Relaxed structures from a DFT study of Co on Mo's site in free-standing monolayer 2H-MoSe2

They can include metastable forms and reference structures, such as a clean host or a free molecule. Learned potentials proposed many of the starting structures, and made any amorphous part.

A slab (CoMo35Se72, charge +1), relaxed in HSE06:
108
Lattice="19.6876 0 0 -9.8438 17.05 0 0 0 19" pbc="T T F"
Se 3.301 1.914 7.846
Se 6.575 1.896 7.85
Se 9.848 1.896 7.847
Se 13.126 1.894 7.849
Se 16.408 1.893 7.849
Se 4.932 4.748 7.848
Se 8.21 4.737 7.849
Se 11.488 4.735 7.849
Se 14.768 4.737 7.849
Se -1.635 4.754 7.835
Se 1.645 4.771 7.827
Se -3.282 7.58 7.849
Se 3.285 7.585 7.848
Se 6.566 7.577 7.846
Se 9.848 7.574 7.849
Se 13.128 7.574 7.847
Se -4.922 10.418 7.849
Se -1.643 10.423 7.848
Se 1.637 10.422 7.847
Se 4.918 10.414 7.848
Se 8.201 10.408 7.849
Se 11.491 10.41 7.849
Se 6.532 13.24 7.827
Se -6.55 13.258 7.823
Se -0.005 13.262 7.848
Se -4.917 16.096 7.826
Se -1.641 16.106 7.849
Se 1.636 16.103 7.849
Se 4.906 16.09 7.837
Se 0.022 1.865 7.932
Se 0 7.587 7.851
Se 9.835 13.241 7.85
Se -3.285 13.264 7.855
Se 3.271 13.257 7.85
Se 8.211 16.087 7.914
Se -8.306 16.159 7.982
Mo 3.355 0.024 9.5
Mo 9.843 0.004 9.5
Co 19.547 0.056 9.5
Mo 8.212 2.842 9.5
Mo 11.487 2.84 9.5
Mo 14.767 2.842 9.5
Mo -1.656 2.886 9.5
Mo 1.695 2.917 9.5
Mo 4.939 2.855 9.5
Mo -3.276 5.685 9.5
Mo 0.005 5.687 9.5
Mo 3.284 5.693 9.5
Mo 6.569 5.688 9.5
Mo 9.849 5.682 9.5
Mo 13.129 5.682 9.5
Mo -1.644 8.53 9.5
Mo 1.643 8.53 9.5
Mo 4.926 8.524 9.5
Mo 8.204 8.52 9.5
Mo 11.49 8.519 9.5
Mo 14.764 8.523 9.5
Mo 9.845 11.348 9.5
Mo -6.56 11.372 9.5
Mo -3.284 11.365 9.5
Mo -0.003 11.369 9.5
Mo 3.278 11.363 9.5
Mo 6.556 11.362 9.5
Mo 8.159 14.128 9.5
Mo 11.514 14.137 9.5
Mo -4.938 14.217 9.5
Mo -1.641 14.213 9.5
Mo 1.634 14.21 9.5
Mo 4.918 14.202 9.5
Mo -3.286 17.047 9.5
Mo 3.28 17.046 9.5
Mo 6.514 17.042 9.5
Se -8.306 16.159 11.018
Se 0.022 1.865 11.068
Se 0 7.587 11.149
Se 9.835 13.241 11.149
Se -3.285 13.264 11.145
Se 3.271 13.257 11.149
Se 8.21 16.087 11.086
Se 3.301 1.914 11.154
Se 6.575 1.896 11.15
Se 9.849 1.896 11.153
Se 13.126 1.894 11.15
Se 16.408 1.892 11.151
Se 4.932 4.748 11.152
Se 8.21 4.737 11.151
Se 11.488 4.735 11.151
Se 14.768 4.737 11.151
Se -1.635 4.754 11.165
Se 1.645 4.771 11.173
Se -3.282 7.58 11.151
Se 3.285 7.586 11.152
Se 6.566 7.578 11.154
Se 9.848 7.574 11.151
Se 13.128 7.574 11.153
Se -4.922 10.417 11.151
Se -1.643 10.423 11.152
Se 1.637 10.422 11.152
Se 4.918 10.414 11.152
Se 8.201 10.408 11.151
Se 11.491 10.41 11.151
Se 6.532 13.24 11.172
Se -6.55 13.258 11.177
Se -0.005 13.262 11.152
Se -4.917 16.096 11.174
Se -1.641 16.106 11.151
Se 1.636 16.104 11.151
Se 4.906 16.09 11.163

A slab (CoMo35Se72, net moment 3 μB), relaxed in HSE06:
108
Lattice="19.6876 0 0 -9.8438 17.05 0 0 0 19" pbc="T T F"
Se 3.292 1.896 7.849
Se 6.569 1.894 7.85
Se 9.844 1.895 7.848
Se -1.637 4.776 7.817
Se 1.638 4.76 7.828
Se -3.284 7.586 7.85
Se 3.283 7.584 7.849
Se 6.562 7.578 7.849
Se 9.843 7.576 7.85
Se 13.125 7.578 7.848
Se -4.921 10.419 7.848
Se -1.641 10.423 7.848
Se 1.639 10.422 7.848
Se 4.919 10.418 7.848
Se 9.846 13.241 7.84
Se -6.553 13.255 7.841
Se -0.002 13.26 7.848
Se 6.551 13.257 7.836
Se -4.904 16.091 7.836
Se -1.638 16.102 7.849
Se 4.891 16.081 7.82
Se 13.121 1.893 7.851
Se 16.407 1.892 7.864
Se 4.922 4.741 7.853
Se 8.203 4.737 7.851
Se 11.485 4.736 7.851
Se 14.766 4.74 7.851
Se 0.001 7.589 7.854
Se 8.199 10.414 7.853
Se 11.488 10.412 7.851
Se -3.278 13.258 7.851
Se 3.275 13.256 7.853
Se -8.225 16.119 7.925
Se 1.633 16.101 7.85
Se -0.007 1.838 7.968
Se 8.243 16.137 7.954
Mo 9.841 0.002 9.5
Mo 4.932 2.844 9.5
Mo 8.207 2.841 9.5
Mo 11.482 2.839 9.5
Mo 14.755 2.847 9.5
Mo -1.673 2.945 9.5
Mo 1.693 2.91 9.5
Mo -3.275 5.693 9.5
Mo -0.003 5.689 9.5
Mo 3.274 5.693 9.5
Mo 6.563 5.686 9.5
Mo 9.844 5.683 9.5
Mo 13.127 5.686 9.5
Mo -4.925 8.528 9.5
Mo -1.644 8.533 9.5
Mo 1.644 8.532 9.5
Mo 4.923 8.526 9.5
Mo 8.201 8.521 9.5
Mo 11.486 8.52 9.5
Mo -6.556 11.365 9.5
Mo -3.28 11.365 9.5
Mo -0.001 11.368 9.5
Mo 3.279 11.362 9.5
Mo 6.552 11.367 9.5
Mo 9.846 11.356 9.5
Mo 8.198 14.136 9.5
Mo -4.917 14.208 9.5
Mo -1.638 14.207 9.5
Mo 1.634 14.207 9.5
Mo 4.916 14.21 9.5
Mo 11.488 14.155 9.5
Co -9.785 16.991 9.5
Mo -6.505 17.047 9.5
Mo -3.277 17.046 9.5
Mo 3.278 17.041 9.5
Mo 6.468 17.022 9.5
Se -0.007 1.838 11.032
Se 8.244 16.137 11.046
Se 13.121 1.893 11.149
Se 16.407 1.892 11.136
Se 4.922 4.741 11.148
Se 8.203 4.737 11.15
Se 11.485 4.736 11.149
Se 14.766 4.74 11.149
Se 0.001 7.589 11.147
Se 8.199 10.414 11.147
Se 11.488 10.412 11.149
Se -3.278 13.258 11.149
Se 3.275 13.256 11.147
Se -8.225 16.119 11.075
Se 3.292 1.896 11.151
Se 6.569 1.894 11.15
Se 9.844 1.895 11.152
Se -1.637 4.776 11.183
Se 1.638 4.76 11.172
Se -3.284 7.586 11.15
Se 3.283 7.584 11.151
Se 6.562 7.578 11.152
Se 9.843 7.576 11.15
Se 13.125 7.577 11.152
Se -4.921 10.419 11.152
Se -1.641 10.423 11.152
Se 1.639 10.422 11.152
Se 4.919 10.418 11.152
Se 9.846 13.241 11.16
Se -6.553 13.255 11.159
Se -0.002 13.26 11.152
Se 6.551 13.257 11.164
Se -4.904 16.091 11.165
Se -1.638 16.102 11.151
Se 1.633 16.101 11.15
Se 4.892 16.081 11.18

A slab (CoMo35Se72, net moment 1 μB), relaxed in HSE06:
108
Lattice="19.6876 0 0 -9.8438 17.05 0 0 0 19" pbc="T T F"
Se 9.849 1.892 7.848
Se 4.926 4.744 7.849
Se -1.636 4.77 7.839
Se 1.646 4.793 7.829
Se -3.282 7.587 7.849
Se -0.001 7.601 7.849
Se 3.284 7.594 7.848
Se 6.562 7.573 7.848
Se 9.847 7.568 7.85
Se 13.131 7.569 7.848
Se -4.922 10.42 7.847
Se -1.644 10.43 7.848
Se 1.637 10.429 7.848
Se 4.915 10.415 7.846
Se 6.548 13.24 7.828
Se 9.838 13.2 7.834
Se -6.57 13.261 7.831
Se -0.005 13.267 7.848
Se -4.932 16.095 7.826
Se 4.926 16.089 7.838
Se 0.026 1.938 7.902
Se 3.282 1.911 7.854
Se 6.565 1.893 7.852
Se 13.135 1.89 7.852
Se 16.423 1.886 7.853
Se 8.207 4.732 7.851
Se 11.491 4.73 7.85
Se 14.773 4.733 7.85
Se 8.192 10.397 7.852
Se 11.495 10.401 7.854
Se -3.293 13.267 7.858
Se 3.28 13.261 7.854
Se -1.646 16.106 7.852
Se 1.643 16.103 7.851
Se 8.279 16.1 7.954
Se -8.356 16.166 8.004
Mo 3.335 0.009 9.5
Mo 9.844 0.002 9.5
Co -0.117 0.2 9.5
Mo 8.209 2.837 9.5
Mo 11.49 2.835 9.5
Mo 14.777 2.838 9.5
Mo -1.646 2.9 9.5
Mo 1.679 2.94 9.5
Mo 4.93 2.852 9.5
Mo -3.278 5.694 9.5
Mo 0.006 5.709 9.5
Mo 3.284 5.704 9.5
Mo 6.564 5.683 9.5
Mo 9.849 5.675 9.5
Mo 13.133 5.677 9.5
Mo -4.922 8.527 9.5
Mo -1.643 8.538 9.5
Mo 1.641 8.539 9.5
Mo 4.922 8.527 9.5
Mo 8.201 8.508 9.5
Mo 11.491 8.508 9.5
Mo 9.841 11.33 9.5
Mo -6.552 11.369 9.5
Mo -3.286 11.366 9.5
Mo -0.004 11.375 9.5
Mo 3.279 11.364 9.5
Mo 6.545 11.357 9.5
Mo 8.2 14.091 9.5
Mo 11.46 14.105 9.5
Mo -4.945 14.221 9.5
Mo -1.643 14.213 9.5
Mo 1.636 14.209 9.5
Mo 4.928 14.205 9.5
Mo -3.296 17.044 9.5
Mo 3.292 17.043 9.5
Mo 6.539 17.03 9.5
Se 8.279 16.1 11.046
Se -8.356 16.166 10.997
Se 0.026 1.939 11.099
Se 3.282 1.911 11.147
Se 6.565 1.893 11.148
Se 13.135 1.89 11.148
Se 16.423 1.886 11.147
Se 8.207 4.732 11.149
Se 11.491 4.73 11.149
Se 14.773 4.733 11.15
Se 8.192 10.397 11.148
Se 11.495 10.4 11.146
Se -3.293 13.267 11.142
Se 3.279 13.261 11.146
Se -1.646 16.106 11.148
Se 1.643 16.103 11.148
Se 9.849 1.892 11.152
Se 4.926 4.744 11.151
Se -1.636 4.77 11.161
Se 1.646 4.793 11.171
Se -3.282 7.588 11.151
Se -0.001 7.601 11.151
Se 3.284 7.594 11.152
Se 6.562 7.573 11.152
Se 9.847 7.568 11.15
Se 13.131 7.569 11.151
Se -4.922 10.42 11.153
Se -1.644 10.43 11.152
Se 1.637 10.429 11.152
Se 4.915 10.415 11.154
Se 6.548 13.239 11.172
Se 9.838 13.2 11.166
Se -6.57 13.261 11.169
Se -0.005 13.267 11.152
Se -4.932 16.095 11.174
Se 4.926 16.089 11.162

A slab (CoMo35Se72, net moment 3 μB), relaxed in HSE06:
108
Lattice="19.6876 0 0 -9.8438 17.05 0 0 0 19" pbc="T T F"
Se 9.855 1.895 7.849
Se 11.495 4.733 7.85
Se -1.63 4.754 7.845
Se 1.655 4.784 7.832
Se 4.935 4.751 7.849
Se -3.281 7.581 7.849
Se -0.001 7.592 7.849
Se 3.284 7.591 7.846
Se 6.568 7.58 7.848
Se 9.851 7.576 7.85
Se 13.131 7.574 7.849
Se -4.925 10.421 7.85
Se -1.647 10.424 7.848
Se 1.631 10.422 7.847
Se 4.909 10.41 7.845
Se 8.199 10.411 7.848
Se 6.521 13.223 7.834
Se -6.555 13.266 7.829
Se -0.009 13.262 7.847
Se 3.262 13.252 7.847
Se -4.913 16.1 7.829
Se -1.64 16.106 7.849
Se 1.633 16.1 7.848
Se 4.898 16.084 7.845
Se 0.047 1.919 7.888
Se 3.3 1.917 7.853
Se 6.576 1.899 7.851
Se 13.137 1.89 7.85
Se 16.434 1.873 7.858
Se 8.214 4.738 7.85
Se 14.778 4.729 7.851
Se 11.487 10.417 7.851
Se -3.286 13.265 7.854
Se 9.829 13.255 7.854
Se 8.164 16.041 7.862
Se -8.27 16.157 7.946
Mo 3.354 0.021 9.5
Mo 6.563 -0.002 9.5
Mo 9.844 0.002 9.5
Co -0.02 0.076 9.502
Mo 8.217 2.843 9.5
Mo 11.496 2.839 9.5
Mo 14.783 2.832 9.5
Mo -1.623 2.875 9.5
Mo 1.685 2.927 9.501
Mo 4.942 2.86 9.5
Mo -3.275 5.687 9.5
Mo 0.01 5.702 9.5
Mo 3.292 5.706 9.5
Mo 6.573 5.69 9.5
Mo 9.855 5.682 9.5
Mo 13.136 5.679 9.5
Mo -4.922 8.525 9.5
Mo -1.643 8.533 9.5
Mo 1.64 8.533 9.5
Mo 4.922 8.525 9.5
Mo 8.207 8.521 9.499
Mo 11.492 8.522 9.5
Mo 6.544 11.346 9.499
Mo -6.561 11.376 9.5
Mo -3.286 11.367 9.5
Mo -0.008 11.369 9.5
Mo 3.27 11.361 9.5
Mo 9.839 11.355 9.499
Mo 8.141 14.142 9.498
Mo -4.932 14.218 9.5
Mo -1.643 14.212 9.5
Mo 1.629 14.205 9.5
Mo 4.901 14.189 9.499
Mo 11.505 14.154 9.499
Mo 3.272 17.043 9.499
Mo 6.531 17.014 9.499
Se 0.048 1.922 11.116
Se 3.3 1.917 11.148
Se 6.576 1.899 11.148
Se 13.137 1.89 11.149
Se 16.434 1.873 11.142
Se 8.214 4.738 11.149
Se 11.495 4.733 11.149
Se 14.778 4.729 11.149
Se 9.851 7.576 11.149
Se -4.925 10.421 11.15
Se 11.487 10.418 11.147
Se -3.286 13.265 11.146
Se 9.828 13.256 11.143
Se 8.166 16.043 11.131
Se -8.27 16.157 11.054
Se 9.855 1.895 11.151
Se -1.63 4.754 11.156
Se 1.655 4.785 11.168
Se 4.935 4.751 11.151
Se -3.281 7.581 11.15
Se -0.001 7.593 11.151
Se 3.284 7.591 11.153
Se 6.568 7.58 11.151
Se 13.131 7.574 11.151
Se -1.647 10.424 11.152
Se 1.632 10.422 11.152
Se 4.909 10.41 11.154
Se 8.199 10.411 11.15
Se 6.523 13.224 11.163
Se -6.556 13.266 11.17
Se -0.009 13.262 11.152
Se 3.263 13.252 11.152
Se -4.913 16.1 11.171
Se -1.64 16.106 11.15
Se 1.634 16.099 11.151
Se 4.898 16.084 11.153

A slab (CoMo35Se72, net moment 5 μB), relaxed in HSE06:
108
Lattice="19.6876 0 0 -9.8438 17.05 0 0 0 19" pbc="T T F"
Se 9.848 1.896 7.849
Se 13.123 1.892 7.85
Se -1.635 4.769 7.824
Se 1.646 4.767 7.834
Se 3.284 7.585 7.848
Se 6.566 7.58 7.849
Se 13.127 7.579 7.848
Se -1.64 10.42 7.847
Se 1.637 10.419 7.847
Se 4.914 10.413 7.848
Se 8.2 10.419 7.85
Se -6.531 13.249 7.824
Se 6.527 13.238 7.828
Se -0.002 13.258 7.847
Se -4.892 16.092 7.833
Se -1.633 16.102 7.848
Se 1.631 16.099 7.848
Se 4.885 16.083 7.829
Se 0.014 1.896 7.904
Se 3.296 1.903 7.853
Se 6.574 1.897 7.851
Se 16.411 1.885 7.866
Se 4.93 4.745 7.851
Se 8.209 4.739 7.85
Se 11.488 4.738 7.851
Se 14.768 4.738 7.85
Se -3.282 7.582 7.85
Se 0.001 7.588 7.851
Se 9.847 7.58 7.851
Se -4.918 10.417 7.85
Se 11.487 10.42 7.85
Se -3.272 13.257 7.851
Se 3.268 13.253 7.851
Se 9.838 13.27 7.866
Se -8.196 16.115 7.905
Se 8.178 16.088 7.888
Mo 3.362 0 9.5
Mo 9.843 0.001 9.5
Co 0.153 0.091 9.499
Mo 8.211 2.844 9.5
Mo 11.486 2.841 9.5
Mo 14.759 2.845 9.5
Mo -1.662 2.927 9.5
Mo 1.68 2.911 9.5
Mo 4.938 2.851 9.5
Mo -3.274 5.688 9.5
Mo 0.001 5.692 9.5
Mo 3.284 5.697 9.5
Mo 6.569 5.689 9.5
Mo 9.848 5.686 9.5
Mo 13.129 5.688 9.5
Mo -4.923 8.524 9.5
Mo -1.642 8.531 9.5
Mo 1.644 8.53 9.5
Mo 4.923 8.524 9.5
Mo 8.203 8.527 9.5
Mo 11.49 8.527 9.5
Mo -6.555 11.371 9.5
Mo -3.277 11.363 9.5
Mo -0.002 11.365 9.5
Mo 3.274 11.36 9.5
Mo 6.548 11.359 9.5
Mo 9.843 11.359 9.5
Mo -8.139 14.147 9.5
Mo 8.131 14.149 9.5
Mo -4.914 14.205 9.5
Mo -1.635 14.208 9.5
Mo 1.631 14.205 9.5
Mo 4.908 14.2 9.5
Mo -3.268 17.045 9.5
Mo 3.268 17.041 9.5
Mo 6.475 17.017 9.5
Se 0.014 1.895 11.095
Se 3.296 1.903 11.146
Se 6.574 1.897 11.15
Se 16.412 1.885 11.134
Se 4.929 4.745 11.15
Se 11.488 4.737 11.149
Se 14.768 4.738 11.15
Se 0.001 7.588 11.149
Se 9.847 7.58 11.149
Se 11.487 10.42 11.15
Se -3.272 13.257 11.149
Se 3.268 13.254 11.149
Se 9.838 13.27 11.134
Se -8.197 16.116 11.094
Se 8.177 16.087 11.112
Se 9.848 1.896 11.152
Se 13.123 1.892 11.15
Se 8.209 4.739 11.15
Se -1.635 4.769 11.176
Se 1.646 4.767 11.167
Se -3.282 7.582 11.15
Se 3.284 7.585 11.153
Se 6.566 7.58 11.152
Se 13.127 7.579 11.153
Se -4.918 10.417 11.15
Se -1.64 10.42 11.154
Se 1.637 10.42 11.153
Se 4.914 10.413 11.152
Se 8.2 10.419 11.151
Se -6.531 13.249 11.176
Se 6.527 13.238 11.172
Se -0.002 13.258 11.153
Se -4.893 16.092 11.167
Se -1.633 16.102 11.153
Se 1.631 16.099 11.152
Se 4.885 16.083 11.171

A slab (CoMo35Se72, net moment 1 μB), relaxed in HSE06:
108
Lattice="19.6876 0 0 -9.8438 17.05 0 0 0 19" pbc="T T F"
Se 9.852 1.896 7.849
Se 4.934 4.749 7.849
Se -1.632 4.758 7.838
Se 1.651 4.775 7.834
Se -3.28 7.581 7.849
Se 0.001 7.589 7.85
Se 3.285 7.587 7.847
Se 6.569 7.58 7.849
Se 13.13 7.575 7.849
Se -4.92 10.417 7.85
Se -1.643 10.421 7.847
Se 1.634 10.42 7.847
Se 4.912 10.41 7.847
Se 8.203 10.415 7.85
Se 6.522 13.228 7.837
Se -6.54 13.256 7.823
Se -0.006 13.259 7.847
Se 3.262 13.251 7.847
Se -4.908 16.096 7.83
Se -1.639 16.104 7.849
Se 1.631 16.099 7.848
Se 4.89 16.084 7.845
Se 0.037 1.902 7.893
Se 3.299 1.914 7.851
Se 6.576 1.897 7.851
Se 13.133 1.892 7.85
Se 16.426 1.876 7.859
Se 8.213 4.738 7.85
Se 11.493 4.735 7.85
Se 14.775 4.732 7.85
Se 9.851 7.578 7.851
Se 11.49 10.419 7.851
Se -3.279 13.261 7.853
Se 9.831 13.266 7.862
Se 8.14 16.046 7.853
Se -8.264 16.146 7.947
Mo 3.36 0.019 9.5
Mo 9.843 0.001 9.5
Co -0.017 0.059 9.501
Mo 8.215 2.843 9.5
Mo 11.493 2.84 9.5
Mo 14.777 2.837 9.5
Mo -1.633 2.89 9.5
Mo 1.685 2.915 9.5
Mo 4.941 2.856 9.5
Mo -3.274 5.688 9.5
Mo 0.007 5.697 9.5
Mo 3.289 5.701 9.5
Mo 6.573 5.69 9.5
Mo 9.853 5.684 9.5
Mo 13.134 5.681 9.5
Mo -4.92 8.524 9.5
Mo -1.641 8.531 9.5
Mo 1.642 8.531 9.5
Mo 4.923 8.524 9.5
Mo 8.207 8.524 9.5
Mo 11.492 8.524 9.5
Mo 6.547 11.35 9.5
Mo -6.555 11.372 9.5
Mo -3.281 11.364 9.5
Mo -0.005 11.367 9.5
Mo 3.272 11.36 9.5
Mo 9.845 11.359 9.5
Mo 8.137 14.15 9.5
Mo -8.151 14.15 9.5
Mo -4.925 14.211 9.5
Mo -1.639 14.211 9.5
Mo 1.629 14.205 9.5
Mo 4.899 14.19 9.5
Mo -3.278 17.046 9.5
Mo 3.267 17.043 9.5
Mo 6.515 17.018 9.5
Se 0.037 1.902 11.107
Se 3.299 1.914 11.149
Se 6.576 1.897 11.149
Se 13.133 1.892 11.15
Se 16.426 1.875 11.141
Se 8.213 4.738 11.15
Se 11.493 4.735 11.15
Se 14.775 4.732 11.149
Se 9.851 7.578 11.149
Se 11.49 10.419 11.149
Se -3.279 13.261 11.146
Se 9.831 13.266 11.138
Se 8.141 16.046 11.146
Se -8.263 16.146 11.053
Se 9.852 1.896 11.151
Se 4.934 4.749 11.151
Se -1.632 4.758 11.162
Se 1.651 4.775 11.166
Se -3.28 7.581 11.151
Se 0.001 7.589 11.15
Se 3.285 7.587 11.153
Se 6.569 7.58 11.151
Se 13.13 7.575 11.151
Se -4.92 10.417 11.15
Se -1.643 10.421 11.153
Se 1.634 10.42 11.153
Se 4.912 10.41 11.153
Se 8.203 10.415 11.15
Se 6.522 13.228 11.163
Se -6.54 13.256 11.177
Se -0.006 13.259 11.153
Se 3.262 13.251 11.152
Se -4.908 16.095 11.171
Se -1.639 16.104 11.151
Se 1.631 16.099 11.152
Se 4.89 16.085 11.155

A slab (CoMo35Se72, charge -1, net moment 4 μB), relaxed in r2SCAN+rVV10:
108
Lattice="19.822 0 0 -9.911 17.1663 0 0 0 19" pbc="T T F"
Se 3.32 1.917 7.841
Se 6.616 1.907 7.845
Se 9.916 1.906 7.843
Se 13.219 1.902 7.844
Se 16.529 1.893 7.848
Se -1.642 4.778 7.83
Se 1.654 4.781 7.83
Se 4.96 4.776 7.845
Se 8.264 4.771 7.845
Se 11.569 4.768 7.845
Se 14.874 4.765 7.845
Se -3.302 7.63 7.843
Se 0 7.633 7.844
Se 3.303 7.632 7.842
Se 6.609 7.634 7.844
Se 9.914 7.634 7.845
Se 13.217 7.631 7.843
Se -4.954 10.491 7.843
Se -1.653 10.489 7.841
Se 1.646 10.488 7.841
Se 4.947 10.486 7.841
Se 8.257 10.496 7.844
Se 11.564 10.498 7.845
Se -3.301 13.349 7.844
Se -0.004 13.347 7.841
Se 3.29 13.343 7.842
Se 6.583 13.339 7.833
Se -6.594 13.354 7.83
Se 9.905 13.366 7.848
Se -4.943 16.207 7.83
Se -1.65 16.21 7.842
Se 1.644 16.206 7.841
Se 4.932 16.197 7.832
Se 0.015 1.862 7.914
Se -8.291 16.248 7.914
Se 8.251 16.208 7.886
Mo 3.365 0.015 9.5
Co 0.126 0.071 9.5
Mo -1.667 2.901 9.5
Mo 1.696 2.906 9.5
Mo 4.969 2.869 9.5
Mo 8.267 2.861 9.5
Mo 11.567 2.859 9.5
Mo 14.87 2.857 9.5
Mo -3.293 5.724 9.5
Mo 0.003 5.726 9.5
Mo 3.301 5.731 9.5
Mo 6.612 5.728 9.5
Mo 9.916 5.725 9.5
Mo 13.221 5.723 9.5
Mo -4.954 8.584 9.5
Mo -1.653 8.586 9.5
Mo 1.651 8.586 9.5
Mo 4.953 8.583 9.5
Mo 8.26 8.587 9.5
Mo 11.567 8.587 9.5
Mo -3.302 11.441 9.5
Mo -0.004 11.442 9.5
Mo 3.294 11.438 9.5
Mo 6.591 11.438 9.5
Mo 9.909 11.449 9.5
Mo -6.6 11.451 9.5
Mo -8.233 14.272 9.5
Mo -4.951 14.306 9.5
Mo -1.65 14.303 9.5
Mo 1.642 14.3 9.5
Mo 4.938 14.295 9.5
Mo 8.218 14.264 9.5
Mo 6.551 17.149 9.5
Mo -3.298 17.159 9.5
Mo -0.001 17.163 9.5
Mo 3.29 17.155 9.5
Se 0.015 1.862 11.086
Se -8.291 16.248 11.086
Se 8.251 16.208 11.114
Se 3.32 1.917 11.159
Se 6.617 1.907 11.155
Se 9.916 1.906 11.156
Se 13.219 1.902 11.155
Se 16.529 1.893 11.151
Se -1.643 4.778 11.17
Se 1.653 4.782 11.17
Se 4.96 4.776 11.155
Se 8.264 4.771 11.155
Se 11.569 4.768 11.155
Se 14.874 4.765 11.154
Se -3.303 7.63 11.156
Se 0 7.633 11.155
Se 3.303 7.632 11.158
Se 6.609 7.634 11.156
Se 9.914 7.634 11.155
Se 13.217 7.631 11.156
Se -4.954 10.491 11.157
Se -1.653 10.489 11.158
Se 1.646 10.489 11.158
Se 4.947 10.486 11.159
Se 8.257 10.496 11.155
Se 11.564 10.498 11.154
Se -3.3 13.349 11.155
Se -0.004 13.347 11.158
Se 3.29 13.343 11.157
Se 6.583 13.339 11.167
Se -6.594 13.354 11.17
Se 9.904 13.366 11.152
Se -4.943 16.207 11.17
Se -1.65 16.21 11.158
Se 1.644 16.206 11.158
Se 4.932 16.197 11.167

A slab (CoMo35Se72, charge -1, net moment 2 μB), relaxed in r2SCAN+rVV10:
108
Lattice="19.822 0 0 -9.911 17.1663 0 0 0 19" pbc="T T F"
Se 9.911 7.614 7.749
Se -4.939 10.472 7.738
Se 4.939 10.472 7.738
Se 8.247 10.469 7.721
Se 11.574 10.469 7.721
Se -6.563 13.314 7.686
Se -3.286 13.343 7.734
Se 0 13.348 7.745
Se 3.285 13.343 7.735
Se 6.562 13.314 7.686
Se 9.911 13.322 7.675
Se -8.197 16.167 7.651
Se -4.928 16.211 7.717
Se 4.927 16.211 7.717
Se 8.196 16.167 7.652
Se 3.245 1.945 7.81
Se 6.589 1.916 7.772
Se 9.911 1.91 7.763
Se 13.233 1.916 7.772
Se 16.577 1.945 7.811
Se -1.626 4.74 7.84
Se 1.625 4.74 7.84
Se 4.937 4.764 7.785
Se 8.252 4.762 7.766
Se 11.569 4.762 7.767
Se 14.884 4.764 7.786
Se -3.29 7.619 7.771
Se 0 7.616 7.79
Se 3.29 7.619 7.77
Se 6.597 7.613 7.756
Se 13.225 7.613 7.756
Se -1.644 10.48 7.754
Se 1.644 10.48 7.754
Se -1.647 16.217 7.75
Se 1.646 16.217 7.75
Se -0.001 1.679 8.099
Co 9.91 16.649 9.12
Mo -8.218 14.277 9.308
Mo 8.217 14.277 9.308
Mo 3.354 -0.002 9.379
Mo 4.946 2.86 9.446
Mo 8.257 2.856 9.422
Mo 11.565 2.856 9.422
Mo 14.875 2.86 9.446
Mo -3.303 5.739 9.45
Mo 3.303 5.74 9.45
Mo 6.604 5.718 9.426
Mo 9.911 5.716 9.416
Mo 13.218 5.718 9.426
Mo -4.952 8.583 9.412
Mo -1.651 8.592 9.43
Mo 1.651 8.592 9.43
Mo 4.952 8.583 9.412
Mo 8.257 8.578 9.397
Mo 11.565 8.578 9.397
Mo -6.598 11.438 9.377
Mo -3.3 11.442 9.398
Mo 0 11.448 9.409
Mo 3.299 11.442 9.399
Mo 6.598 11.438 9.377
Mo 9.911 11.435 9.355
Mo -4.951 14.295 9.374
Mo -1.648 14.304 9.401
Mo 1.647 14.304 9.401
Mo 4.95 14.295 9.374
Mo -3.303 17.157 9.407
Mo 0 17.164 9.412
Mo 3.302 17.157 9.408
Mo 6.556 17.164 9.379
Mo 0 5.745 9.488
Mo -1.657 2.901 9.571
Mo 1.656 2.901 9.571
Se -8.367 16.275 10.857
Se 8.366 16.275 10.857
Se 8.265 10.504 11.031
Se 11.556 10.504 11.031
Se -6.622 13.362 11.022
Se -3.31 13.352 11.046
Se 3.31 13.352 11.047
Se 6.621 13.362 11.022
Se 9.911 13.374 10.969
Se 3.316 1.863 11.119
Se 6.61 1.892 11.079
Se 9.911 1.9 11.075
Se 13.211 1.892 11.079
Se 16.506 1.863 11.119
Se 4.959 4.771 11.097
Se 8.261 4.765 11.077
Se 11.561 4.765 11.077
Se 14.862 4.771 11.097
Se 6.612 7.638 11.067
Se 9.911 7.636 11.059
Se 13.21 7.638 11.068
Se -3.311 7.655 11.09
Se 0 7.673 11.108
Se 3.311 7.655 11.09
Se -4.962 10.502 11.053
Se -1.655 10.509 11.071
Se 1.655 10.509 11.071
Se 4.962 10.502 11.054
Se 0 13.356 11.063
Se -4.959 16.183 11.053
Se -1.654 16.205 11.065
Se 1.653 16.205 11.065
Se 4.958 16.183 11.054
Se -1.669 4.836 11.161
Se 1.669 4.836 11.16
Se 0 2.134 11.349
